Relaxed structures: amorphous SiO2/HfO2 with an oxide layer of 75% W and 25% Te

Each slab has the added oxide between SiO2 below and HfO2 above. Learned potentials melted, quenched and relaxed it. DFT then relaxed only its middle, for up to 12 steps.

A slab (Hf24O118Si24Te2W6), relaxed in r2SCAN:
174
Lattice="10.5 0 0 0 10.5 0 0 0 31" pbc="T T F"
O 2.17 0.05 5.537
O 9.89 1.242 5.496
O 4.675 0.869 5.562
O 7.197 1.579 5.739
O 4.207 8.718 5.898
O 5.341 3.475 6.017
Si 0.76 0.581 6.189
Si 3.661 10.243 6.167
Si 5.706 1.906 6.282
O 4.379 6.017 6.276
O 2.787 3.875 6.378
Si 8.631 1.666 6.489
Si 4.265 4.461 6.731
Si 4.683 7.5 6.889
O 0.191 9.733 6.896
O 0.354 4.46 7.047
O 1.183 1.843 7.115
O 8.65 3.185 7.078
O 6.298 7.531 7.15
Si 1.56 3.396 7.326
O 8.454 5.859 7.453
O 8.646 0.603 7.732
Si 9.352 4.511 7.682
O 3.704 10.429 7.792
O 5.608 1.663 7.899
Si 7.62 7.162 8.037
O 8.622 8.437 8.034
Si 9.533 9.768 8.038
O 3.813 7.754 8.245
O 4.452 4.374 8.355
Si 4.726 0.668 8.822
O 2.054 3.38 8.871
O 9.582 4.357 9.278
Si 3.227 4.351 9.466
O 7.144 6.653 9.537
O 2.892 5.915 9.581
O 10.081 9.761 9.595
Si 3.419 7.428 9.717
O 3.999 1.742 9.835
O 5.436 10.083 9.753
O 2.08 8.124 10.259
O 4.638 7.93 10.63
O 0.289 6.188 10.713
Si 9.873 4.872 10.758
Si 7.046 5.816 10.922
O 6.051 4.511 10.961
O 3.222 4.104 11.087
Si 10.038 9.702 11.222
Si 4.975 9.442 11.278
Si 3.722 1.532 11.419
O 8.477 5.288 11.421
Si 1.259 7.291 11.388
O 0.04 3.6 11.523
O 2.147 1.884 11.645
O 10.318 0.741 11.696
O 3.75 10.449 11.702
O 8.598 9.329 11.856
O 0.451 8.573 11.977
O 6.522 6.758 12.143
O 6.246 10.153 12.076
O 4.824 2.412 12.277
O 2.301 6.4 12.32
Si 5.574 3.855 12.395
Si 2.953 4.917 12.496
Te 0.624 2.184 12.622
O 4.711 8.45 12.874
Si 7.526 9.826 12.94
O 4.515 4.984 13.048
O 6.877 3.774 13.369
O 2.107 3.967 13.531
O 10.25 6.117 13.637
W 5.795 7.355 13.743
O 8.107 0.509 13.895
O 7.085 8.635 14.029
O 2.305 1.296 14.391
O 6.792 6.02 14.695
Si 7.244 4.488 14.814
O 4.446 7.021 15.011
W 0.109 5.934 15.303
O 4.082 9.73 15.268
O 8.743 4.44 15.388
Si 8.247 0.687 15.507
Hf 2.289 3.174 15.488
O 1.72 6.623 15.488
W 2.83 0.264 15.824
O 6.172 3.692 15.782
O 9.324 1.836 15.953
O 4.128 2.002 16.002
O 0.605 4.225 16.048
O 3.443 4.592 16.024
O 6.758 1.006 16.117
O 8.997 9.925 16.205
O 1.382 9.8 16.259
O 9.573 6.968 16.375
W 3.721 6.356 16.613
O 1.627 1.799 16.867
Te 5.724 2.379 17.005
O 6.824 8.519 17.058
O 5.233 5.955 17.345
Hf 10.434 0.544 17.352
Hf 9.434 3.604 17.366
O 3.524 8 17.403
Hf 8.665 8.246 17.646
O 3.653 0.134 17.707
O 7.754 4.295 18.008
O 2.33 5.783 18.03
Hf 5.261 8.905 18.078
O 9.637 1.97 18.491
O 9.558 9.713 18.683
O 10.469 4.398 19.003
O 5.833 0.024 19.09
O 5.261 3.974 19.171
O 8.118 7.128 19.218
O 1.146 0.341 19.253
Hf 6.66 5.447 19.33
O 0.217 7.116 19.317
O 5.49 7.401 19.343
W 2.912 0.321 19.368
W 1.452 5.709 19.611
O 3.353 1.807 20.163
O 3.393 9.34 20.172
O 2.436 4.308 20.362
O 2.516 6.87 20.54
Hf 9.778 0.305 20.682
O 8.204 1.587 20.704
O 7.885 4.793 20.706
Hf 4.318 3.615 20.844
Hf 9.523 3.689 20.829
Hf 9.432 7.582 20.844
Hf 6.636 0.305 20.892
O 8.221 9.4 20.919
Hf 4.361 7.497 20.983
O 0.192 2.056 21.344
O 0.076 5.52 21.307
O 5.225 5.585 21.251
O 0.215 9.038 21.347
O 5.583 2.055 21.396
O 5.579 9.058 21.468
O 4.229 0.307 23.011
O 9.48 0.305 23.004
O 4.239 3.801 23.01
O 9.49 3.794 23.006
O 4.231 7.31 23.014
O 9.483 7.304 23.006
O 1.508 0.305 23.205
O 6.757 0.303 23.206
O 1.517 3.802 23.198
O 6.766 3.803 23.198
O 1.51 7.304 23.205
O 6.758 7.305 23.207
Hf 0.395 2.054 23.49
Hf 5.645 2.054 23.493
Hf 0.401 5.55 23.489
Hf 5.649 5.551 23.494
Hf 0.395 9.055 23.491
Hf 5.643 9.056 23.499
Hf 2.978 0.305 24.595
Hf 8.23 0.303 24.591
Hf 2.982 3.802 24.592
Hf 8.234 3.799 24.589
Hf 2.981 7.304 24.596
Hf 8.233 7.302 24.591
O 9.524 2.049 24.964
O 1.831 2.058 25.02
O 4.273 2.055 24.967
O 7.083 2.055 25.019
O 9.528 5.548 24.957
O 1.837 5.551 25.018
O 4.277 5.553 24.963
O 7.089 5.55 25.019
O 1.831 9.055 25.018
O 4.272 9.059 24.971
O 7.084 9.053 25.021
O 9.524 9.054 24.961

A slab (Hf24O118Si24Te2W6), relaxed in r2SCAN:
174
Lattice="10.5 0 0 0 10.5 0 0 0 31" pbc="T T F"
O 2.688 8.373 5.411
O 8.114 7.74 5.508
O 5.634 8.903 5.451
O 8.917 5.226 5.744
O 0.233 7.231 5.733
O 9.83 2.774 5.956
O 2.514 5.866 6.081
Si 4.132 8.754 6.113
O 1.936 1.716 6.232
O 7.098 3.295 6.16
Si 9.237 6.753 6.171
Si 1.753 7.309 6.259
Si 7.04 8.724 6.255
O 4.581 2.198 6.421
O 4.945 4.82 6.402
Si 8.638 3.799 6.457
O 7.721 10.191 6.474
O 3.812 10.216 6.721
O 10.269 0.332 6.827
Si 0.407 1.832 6.783
Si 5.612 3.394 6.825
Si 3.354 1.25 6.933
Si 3.883 5.871 6.976
O 4.424 7.41 7.001
Si 8.854 0.055 7.587
O 9.16 6.843 7.794
O 6.888 8.104 7.777
O 1.863 7.658 7.878
O 8.757 3.938 8.084
O 0.353 2.418 8.321
O 8.46 1.379 8.437
O 5.71 3.415 8.429
O 3.043 1.366 8.501
O 3.432 5.638 8.531
Si 8.254 7.881 8.649
O 9.001 9.326 8.631
Si 9.342 2.672 8.915
Si 2.546 6.866 9.156
O 3.647 7.91 9.722
Si 3.478 1.185 10.044
Si 5.606 3.245 10.032
O 7.837 7.412 10.102
O 4.471 10.392 10.137
O 1.527 6.464 10.315
O 6.757 2.213 10.488
O 4.199 2.573 10.457
O 9.312 2.766 10.509
Si 4.182 8.955 10.796
O 5.852 4.6 10.922
O 2.31 0.855 11.091
Si 8.041 2.353 11.453
O 9.733 6.536 11.543
Si 0.736 6.056 11.642
Si 8.32 7.32 11.637
O 5.421 8.458 11.779
O 0.033 10.439 11.817
O 0.903 4.476 11.879
O 3.128 8.889 12.085
O 8.18 0.958 12.212
Si 6.711 4.819 12.3
O 8.523 8.775 12.284
Si 1.378 0.638 12.404
O 7.823 3.647 12.415
O 7.299 6.314 12.398
Si 9.149 10.233 12.663
O 1.123 2.174 12.912
Si 4.324 8.245 13.014
Si 1.555 3.672 13.117
O 1.321 6.66 13.066
O 3.164 3.998 13.235
O 4.101 6.621 13.151
O 5.796 4.545 13.646
O 1.755 10.438 13.807
O 9.477 10.41 14.217
Te 4.214 5.188 14.37
O 4.554 8.92 14.437
O 0.931 4.218 14.564
O 9.436 6.013 14.695
W 0.551 6.54 14.76
O 7.19 8.82 14.81
O 0.465 8.242 15.137
Hf 0.552 10.301 15.394
O 5.477 6.847 15.798
W 5.867 8.575 15.839
O 0.692 1.714 16.027
O 1.703 6.093 16.163
O 4.63 3.434 16.387
Te 1.13 3.44 16.458
O 2.256 9.901 16.655
O 4.975 10.128 16.71
O 9.885 3.807 16.925
O 9.715 9.579 17.049
O 9.11 6.63 17.385
O 7.05 8.535 17.461
O 6.815 4.893 17.606
O 6.836 1.706 17.732
W 5.177 4.193 17.855
W 8.812 8.303 17.904
W 3.541 10.118 17.87
Hf 2.21 6.7 18.094
O 4.042 5.507 18.151
O 3.626 8.312 18.187
O 2.751 1.3 18.311
Hf 8.67 4.599 18.311
O 1.247 5.036 18.615
O 0.87 8.004 18.67
O 5.199 0.21 19.288
O 5.29 3.102 19.305
W 6.612 1.424 19.41
O 8.026 3.112 19.687
O 8.854 8.374 19.678
O 9.144 5.612 19.815
O 7.898 0.268 19.871
O 2.929 10.042 19.927
Hf 1.876 1.47 20.183
O 2.928 3.263 20.19
O 2.547 6.7 20.226
O 0.389 2.891 20.466
Hf 1.466 8.629 20.503
O 0.424 0.002 20.555
Hf 1.523 4.72 20.581
O 5.277 5.156 21.147
O 5.257 8.439 21.219
O 5.569 1.6 21.342
Hf 9.114 10.049 21.438
Hf 4.415 10.205 21.432
Hf 4.453 3.392 21.492
Hf 9.14 3.405 21.471
Hf 9.091 6.702 21.531
Hf 4.204 6.785 21.551
O 0.004 8.194 21.683
O 0.048 5.119 21.817
O 2.907 1.312 21.908
O 8.55 1.49 22.004
O 8.006 8.448 22.049
O 2.865 8.565 22.029
O 2.933 4.948 22.07
O 7.99 4.986 22.059
O 4.073 3.23 23.636
O 9.325 3.222 23.638
O 4.08 6.722 23.636
O 9.328 6.724 23.635
O 4.078 10.22 23.639
O 9.328 10.222 23.638
O 1.548 3.223 23.833
O 6.799 3.223 23.832
O 1.554 6.725 23.828
O 6.803 6.724 23.835
O 1.552 10.223 23.833
O 6.802 10.222 23.83
Hf 2.664 1.474 24.122
Hf 7.916 1.473 24.122
Hf 2.667 4.974 24.12
Hf 7.915 4.973 24.121
Hf 2.671 8.474 24.122
Hf 7.92 8.473 24.123
Hf 0.079 3.222 25.222
Hf 5.328 3.223 25.22
Hf 0.085 6.723 25.217
Hf 5.333 6.723 25.222
Hf 0.083 10.221 25.221
Hf 5.335 10.221 25.22
O 1.228 1.472 25.649
O 4.039 1.479 25.591
O 6.479 1.471 25.645
O 9.287 1.474 25.595
O 1.229 4.974 25.643
O 4.036 4.976 25.596
O 6.477 4.972 25.646
O 9.288 4.976 25.592
O 1.235 8.472 25.645
O 4.044 8.472 25.596
O 6.485 8.474 25.647
O 9.294 8.474 25.595

A slab (Hf24O118Si24Te2W6), relaxed in r2SCAN:
174
Lattice="10.5 0 0 0 10.5 0 0 0 31" pbc="T T F"
O 8.064 9.692 5.385
O 6.904 7.275 5.626
O 8.141 2.042 5.826
O 1.685 6.778 5.896
O 9.667 7.594 5.9
O 1.143 9.414 5.889
O 4.306 6.373 6.022
Si 8.178 8.204 6.09
O 1.596 1.596 6.203
O 2.412 4.269 6.264
Si 8.206 0.493 6.379
Si 0.683 7.931 6.423
Si 2.838 5.842 6.549
O 10.346 3.455 6.578
Si 5.647 7.048 6.678
Si 0.858 0.258 6.771
Si 1.409 3.101 6.837
O 9.749 0.4 6.894
Si 8.802 3.103 6.902
O 8.108 4.556 7.077
O 5.395 8.51 7.407
O 6.993 0.261 7.474
O 7.948 8.412 7.71
O 6.148 6.028 7.826
O 2.857 6.079 8.143
O 0.767 7.976 8.054
Si 6.639 9.309 8.143
O 8.52 2.298 8.299
O 1.36 10.481 8.294
O 1.627 2.932 8.424
Si 7.375 5.182 8.395
Si 0.899 9.18 9.145
O 6.852 3.969 9.328
O 7.982 6.312 9.4
Si 8.29 3.188 9.637
Si 3.278 5.643 9.639
O 3.576 4.057 9.66
O 9.472 4.392 9.683
O 6.281 9.313 9.665
O 9.886 9.492 9.733
Si 2.501 2.86 9.829
O 4.551 6.444 10.245
O 3.453 1.663 10.512
Si 9.029 5.797 10.507
O 1.788 8.845 10.477
O 2.044 5.861 10.695
O 1.311 3.117 10.895
O 9.681 7.212 10.962
O 8.252 2.538 11.097
Si 9.367 8.819 11.113
Si 6.318 9.418 11.252
O 5.651 0.36 11.539
O 7.903 9.266 11.629
Si 4.58 1.577 11.729
Si 5.001 6.643 11.806
O 5.258 3.039 11.879
O 8.612 5.128 11.908
O 5.568 8.158 11.942
Si 1.423 8.812 12.095
O 6.017 5.502 12.325
Si 2.176 5.996 12.319
O 10.392 9.351 12.276
Si 8.551 3.566 12.362
Si 1.046 3.151 12.481
O 3.689 6.376 12.716
O 1.346 7.315 12.723
O 9.996 3.192 12.897
O 2.468 9.726 12.894
Si 5.856 4.037 13.029
O 1.728 4.575 13.036
O 1.58 1.788 13.1
O 4.099 1.331 13.274
O 7.343 3.472 13.409
Te 2.678 0.608 14.239
O 4.976 4.078 14.371
O 4.141 9.874 15.029
O 0.101 5.569 15.071
Te 9.132 9.031 15.128
O 8.98 0.433 15.291
O 5.313 7.496 15.366
O 0.061 2.864 15.472
O 2.786 3.04 15.5
W 1.237 4.486 15.75
O 2.724 5.539 15.981
W 4.442 3.623 16.144
O 0.09 8.642 16.166
W 4.445 8.608 16.312
O 2.67 7.992 16.454
O 7.858 8.653 16.465
W 9.768 1.71 16.596
O 5.057 2.092 16.584
O 6.287 4.608 16.584
O 0.75 0.64 16.705
O 8.163 2.774 16.925
O 5.73 9.709 17.273
O 0.858 4.355 17.444
Hf 1.476 9.383 17.579
O 3.258 10.261 17.679
O 3.982 4.3 17.788
O 8.979 0.141 17.87
W 7.329 4.203 18.012
Hf 2.823 6.32 17.976
O 4.58 7.414 17.986
W 7.493 9.691 18.076
O 10.151 2.265 18.311
O 8.913 4.905 18.472
Hf 4.586 0.297 19.033
O 2.103 7.989 18.968
O 6.758 0.545 19.081
O 6.694 2.967 19.181
O 6.3 5.435 19.158
O 1.372 5.607 19.371
O 7.926 8.542 19.354
O 0.649 9.884 19.357
Hf 0.096 4.052 19.575
O 4.208 2.143 19.686
O 3.795 5.726 19.782
O 1.35 2.416 19.925
O 5.432 9.164 19.889
Hf 4.875 3.994 19.983
Hf 5.163 7.216 20.043
Hf 10.246 1 20.096
O 3.313 0.052 20.617
O 9.159 2.82 20.589
Hf 1.961 8.981 20.928
O 8.616 0.302 21.047
Hf 2.697 1.956 21.238
Hf 7.375 2.183 21.167
Hf 2.219 5.783 21.223
O 3.5 7.645 21.212
Hf 7.086 9.421 21.193
O 3.363 3.902 21.374
O 0.682 4.389 21.516
O 0.987 0.515 21.636
O 6.081 0.6 21.648
O 6.113 3.724 21.56
O 0.905 7.432 21.619
O 6.37 7.544 21.597
O 2.085 2.254 23.266
O 7.34 2.251 23.274
O 2.089 5.75 23.266
O 7.34 5.744 23.27
O 2.085 9.247 23.265
O 7.334 9.253 23.273
O 4.81 2.25 23.459
O 10.061 2.254 23.47
O 4.813 5.75 23.467
O 10.061 5.754 23.462
O 4.809 9.253 23.468
O 10.055 9.25 23.457
Hf 0.67 0.5 23.746
Hf 0.674 7.504 23.747
Hf 5.925 0.502 23.757
Hf 0.676 4.004 23.751
Hf 5.927 3.999 23.754
Hf 5.923 7.501 23.754
Hf 3.337 2.25 24.85
Hf 8.588 2.251 24.86
Hf 3.337 5.749 24.853
Hf 8.59 5.75 24.855
Hf 3.334 9.25 24.852
Hf 8.588 9.249 24.854
O 2.038 0.5 25.218
O 7.291 0.504 25.233
O 2.039 4.005 25.228
O 7.291 4 25.232
O 2.042 7.502 25.222
O 7.294 7.5 25.224
O 4.479 0.505 25.278
O 9.733 0.496 25.274
O 4.481 3.996 25.273
O 9.735 4.005 25.279
O 4.483 7.5 25.278
O 9.736 7.503 25.275

A slab (Hf24O118Si24Te2W6), relaxed in r2SCAN:
174
Lattice="10.5 0 0 0 10.5 0 0 0 31" pbc="T T F"
O 3.106 8.949 5.365
O 0.48 10.253 5.394
O 5.95 8.423 5.517
O 4.925 0.256 5.846
Si 4.584 9.181 6.043
O 8.492 9.428 5.953
O 8.967 1.576 6.095
Si 1.683 9.349 6.088
O 7.892 6.78 6.191
Si 9.61 0.079 6.273
Si 7.364 8.308 6.361
O 0.907 7.991 6.482
O 6.48 2.259 6.609
O 8.209 4.13 6.785
O 10.202 5.732 6.904
Si 5.309 1.259 7.05
Si 8.014 2.541 7.017
Si 8.597 5.654 7.135
O 3.987 2.076 7.419
O 2.145 10.183 7.4
Si 0.682 6.831 7.56
O 4.511 8.769 7.637
O 10.131 0.107 7.83
O 2.105 6.207 7.932
O 7.072 8.589 7.944
O 5.833 0.377 8.313
Si 1.116 0.447 8.394
O 1.533 2.036 8.379
O 8.243 2.182 8.589
Si 3.064 2.583 8.617
Si 5.747 9.278 8.583
O 3.358 4.165 8.684
O 8.265 6.064 8.685
O 0.012 7.313 8.965
Si 2.675 5.5 9.252
Si 9.151 6.926 9.714
O 1.245 10.265 9.829
O 3.437 1.896 10.038
O 3.617 6.552 10.095
O 5.69 8.93 10.116
Si 8.209 1.963 10.249
O 8.638 8.356 10.172
O 1.487 5.074 10.274
O 8.754 0.46 10.501
O 9.191 3.181 10.763
O 9.245 5.958 10.989
O 6.875 1.982 11.252
Si 8.851 9.53 11.256
Si 1.41 9.857 11.375
O 2.359 8.529 11.515
Si 3.07 1.967 11.624
Si 3.381 7.257 11.571
Si 9.367 4.5 11.683
Si 5.872 9.034 11.712
Si 1.713 4.793 11.871
O 10.376 9.49 11.896
O 2.188 0.642 12.045
O 2.292 3.316 12.009
O 7.475 9.145 12.146
O 4.844 7.802 12.167
O 5.324 10.441 12.219
O 4.478 2.259 12.337
O 2.653 6.029 12.418
Si 5.862 1.465 12.457
O 0.241 4.646 12.522
O 8.12 4.484 12.724
O 9.107 1.242 13.374
Te 7.363 6.033 13.521
O 5.346 4.919 13.827
O 8.761 7.297 14.048
O 6.256 1.56 14.061
O 3.996 6.978 14.938
O 3.655 2.217 15
W 9.139 1.057 15.075
O 7.746 5.152 15.134
O 6.638 8.246 15.234
W 4.676 5.365 15.417
Si 8.259 8.181 15.372
O 8.791 9.726 15.368
O 4.609 10.227 15.377
O 0.287 1.18 15.479
W 5.044 1.479 15.635
O 8.455 2.68 15.779
O 3.175 4.664 16.048
O 5.867 3.515 16.051
Si 7.455 3.887 16.135
Hf 4.883 8.365 16.184
O 5.732 6.262 16.662
O 8.72 7.361 16.666
O 6.745 0.983 16.878
O 0.69 5.274 17.355
O 4.354 1.491 17.494
O 7.829 4.576 17.578
O 3.477 7.517 17.695
O 1.713 9.708 17.714
O 5.332 9.411 17.829
Te 2.319 1.843 17.925
Hf 2.551 5.616 17.88
Hf 9.462 6.02 17.926
O 0.2 2.388 18.443
O 4.492 4.96 18.463
O 0.179 7.567 18.502
W 6.284 0.495 18.592
O 2.606 3.511 18.745
Hf 6.349 5.708 18.717
W 0.795 9.127 19.084
O 7.671 10.202 19.294
Hf 4.151 8.601 19.448
O 10.101 10.418 19.351
O 8.181 6.499 19.464
O 5.756 7.445 19.496
O 2.355 0.93 19.577
O 6.226 1.98 19.644
O 9.76 4.738 19.84
O 2.443 5.873 19.888
W 10.234 3.025 20.029
O 5.044 10.356 20.012
O 2.168 8.649 20.263
Hf 3.918 4.382 20.383
O 5.803 5.081 20.545
O 8.999 1.957 20.678
O 10.118 8.443 20.947
O 1.149 3.021 21.144
Hf 9.005 10.16 21.154
O 3.969 2.617 21.289
Hf 9.128 6.706 21.408
O 4.178 7.906 21.396
Hf 5.498 1.227 21.531
Hf 2.177 1.292 21.62
Hf 2.258 6.919 21.629
Hf 6.06 7.031 21.607
O 7.636 8.246 21.584
O 0.441 0.31 21.987
O 7.276 0.371 22.034
O 0.472 5.988 22.019
O 3.832 0.236 22.134
O 3.648 5.484 22.079
O 7.533 5.695 22.144
O 2.154 1.595 23.707
O 5.655 1.595 23.71
O 9.155 1.596 23.71
O 2.156 6.847 23.716
O 5.655 6.843 23.713
O 9.158 6.847 23.713
O 2.158 4.319 23.905
O 5.657 4.316 23.907
O 9.158 4.32 23.91
O 2.158 9.568 23.908
O 5.658 9.566 23.905
O 9.156 9.568 23.907
Hf 0.406 0.183 24.191
Hf 3.909 0.181 24.19
Hf 7.408 0.182 24.194
Hf 0.407 5.435 24.198
Hf 3.908 5.433 24.196
Hf 7.408 5.432 24.195
Hf 2.157 2.844 25.293
Hf 5.656 2.844 25.296
Hf 9.157 2.844 25.296
Hf 2.156 8.097 25.301
Hf 5.657 8.095 25.297
Hf 9.156 8.096 25.298
O 0.407 1.55 25.663
O 3.907 1.549 25.661
O 7.408 1.548 25.668
O 0.41 3.99 25.72
O 3.907 3.99 25.721
O 7.406 3.99 25.722
O 0.406 6.801 25.672
O 3.908 6.8 25.669
O 7.407 6.8 25.666
O 0.406 9.243 25.72
O 3.908 9.242 25.721
O 7.405 9.241 25.721

A slab (Hf24O118Si24Te2W6), relaxed in r2SCAN:
174
Lattice="10.5 0 0 0 10.5 0 0 0 31" pbc="T T F"
O 5.563 3.87 5.488
O 8.309 4.967 5.502
O 2.836 3.386 5.722
O 0.028 6.51 5.761
O 0.514 9.245 5.877
O 0.252 3.848 5.985
O 1.137 1.319 6.18
Si 7.028 4.199 6.19
Si 9.777 5.136 6.224
O 6.629 0.207 6.382
O 9.182 0.542 6.401
O 7.637 2.713 6.398
Si 4.324 3.213 6.364
O 4.456 1.588 6.493
Si 1.472 2.885 6.458
O 4.326 9.26 6.541
Si 0.607 7.782 6.591
Si 0.201 0.11 6.713
Si 5.103 0.162 6.934
Si 7.81 1.194 6.898
O 2.194 7.564 6.91
O 6.644 5.121 7.485
Si 3.623 8.075 7.48
O 4.559 6.758 7.694
O 4.365 4.037 7.786
O 9.522 5.233 7.811
O 10.154 7.907 7.915
O 1.792 2.909 8.05
Si 5.218 5.362 8.253
O 0.399 10.289 8.334
O 5.194 0.178 8.542
O 7.838 1.337 8.499
Si 8.282 5.297 8.844
O 3.38 8.829 8.906
Si 10.381 8.952 9.147
O 10.254 1.855 9.53
O 7.835 6.675 9.507
Si 1.288 2.433 9.551
O 8.048 3.965 9.634
Si 4.667 9.574 9.632
Si 8.898 0.92 9.675
O 9.03 9.783 9.692
O 5.527 5.684 9.782
O 5.804 8.406 9.834
O 2.338 1.382 10.188
Si 6.391 6.993 10.341
O 1.348 3.793 10.396
O 0.654 8.465 10.435
O 8.132 1.554 10.946
O 4.252 10.299 10.982
Si 7.901 3.159 11.1
Si 2.96 0.652 11.523
O 6.422 3.44 11.67
O 6.462 6.907 11.912
Si 1.389 4.103 11.994
Si 0.678 9.061 12.011
O 8.997 3.74 12.091
O 0.619 5.49 12.095
O 1.88 10.113 12.066
O 9.791 9.701 12.466
O 2.905 4.161 12.564
O 3.406 1.629 12.695
O 0.695 2.87 12.803
O 8.964 6.747 12.798
O 0.98 7.817 12.96
Si 0.06 6.509 13.216
Si 6.478 3.535 13.323
O 7.362 9.113 13.421
Si 3.478 3.007 13.583
W 9.528 2.666 13.716
O 7.004 5 13.736
Te 7.26 6.885 13.667
O 7.598 2.457 13.813
O 5.042 3.234 13.905
O 9.837 0.972 14.21
W 8.82 9.756 14.233
O 0.229 5.967 14.673
O 4.536 7.37 14.756
O 2.719 2.996 14.969
O 9.764 3.594 15.092
O 9.482 8.367 15.06
O 8.114 10.449 15.73
O 3.582 4.93 16.176
W 3.898 6.724 16.246
O 5.984 5.848 16.286
O 2.147 7.201 16.264
Si 2.531 3.582 16.539
Hf 0.386 6.216 16.617
O 1.455 2.151 16.727
O 8.818 5.565 16.712
O 3.22 0.035 16.96
O 1.296 4.567 17.045
O 0.271 10.16 16.999
W 7.294 6.142 17.408
Te 6.056 1.23 17.464
O 7.483 7.918 17.483
Hf 8.878 9.428 17.534
W 1.708 0.598 17.575
O 4.435 7.609 17.732
O 6.973 2.839 17.757
O 3.57 2.985 17.752
O 10.204 7.662 17.932
O 7.413 0.18 18.194
O 6.958 5.362 18.977
O 5.113 1.346 19.104
O 1.52 1.488 19.207
O 4.346 5.139 19.217
O 2.188 9.648 19.298
O 9.447 9.649 19.414
O 9.313 1.932 19.469
O 2.171 7.069 19.48
W 4.001 3.362 19.575
O 9.368 4.485 19.581
O 5.64 9.211 19.603
Hf 7.707 3.187 19.673
O 2.141 4.107 19.68
Hf 0.57 8.328 19.721
Hf 3.908 8.352 19.655
Hf 0.387 3.111 20.054
O 5.711 3.476 20.258
O 3.447 2.034 20.825
Hf 5.857 0.13 20.925
O 7.356 1.567 20.875
Hf 2.129 0.509 21.043
Hf 9.133 0.461 20.994
Hf 5.732 5.574 20.959
Hf 2.278 5.695 20.997
O 0.193 6.918 21.02
O 7.346 6.815 21.051
O 4.188 6.973 21.073
Hf 9.007 5.813 21.153
O 0.522 9.608 21.421
O 3.854 9.787 21.392
O 0.402 1.679 21.46
O 7.584 4.299 21.515
O 3.866 4.448 21.537
O 7.534 9.694 21.535
O 0.516 4.451 21.573
O 2.199 0.297 23.14
O 5.703 0.295 23.14
O 9.202 0.299 23.141
O 2.208 5.547 23.154
O 5.707 5.547 23.154
O 9.209 5.552 23.16
O 2.203 3.021 23.345
O 5.706 3.02 23.342
O 9.205 3.024 23.349
O 2.207 8.268 23.337
O 5.705 8.266 23.338
O 9.206 8.27 23.346
Hf 0.456 4.138 23.641
Hf 3.955 4.136 23.634
Hf 7.455 4.138 23.639
Hf 0.457 9.386 23.622
Hf 3.956 9.384 23.62
Hf 7.454 9.383 23.624
Hf 2.202 1.546 24.728
Hf 5.703 1.546 24.727
Hf 9.202 1.546 24.73
Hf 2.209 6.801 24.735
Hf 5.706 6.799 24.736
Hf 9.208 6.803 24.742
O 0.451 0.251 25.097
O 3.953 0.253 25.092
O 7.452 0.251 25.096
O 0.463 5.505 25.117
O 3.958 5.504 25.109
O 7.456 5.504 25.114
O 0.453 2.692 25.163
O 3.953 2.693 25.157
O 7.452 2.693 25.161
O 0.46 7.949 25.156
O 3.957 7.949 25.156
O 7.454 7.947 25.157
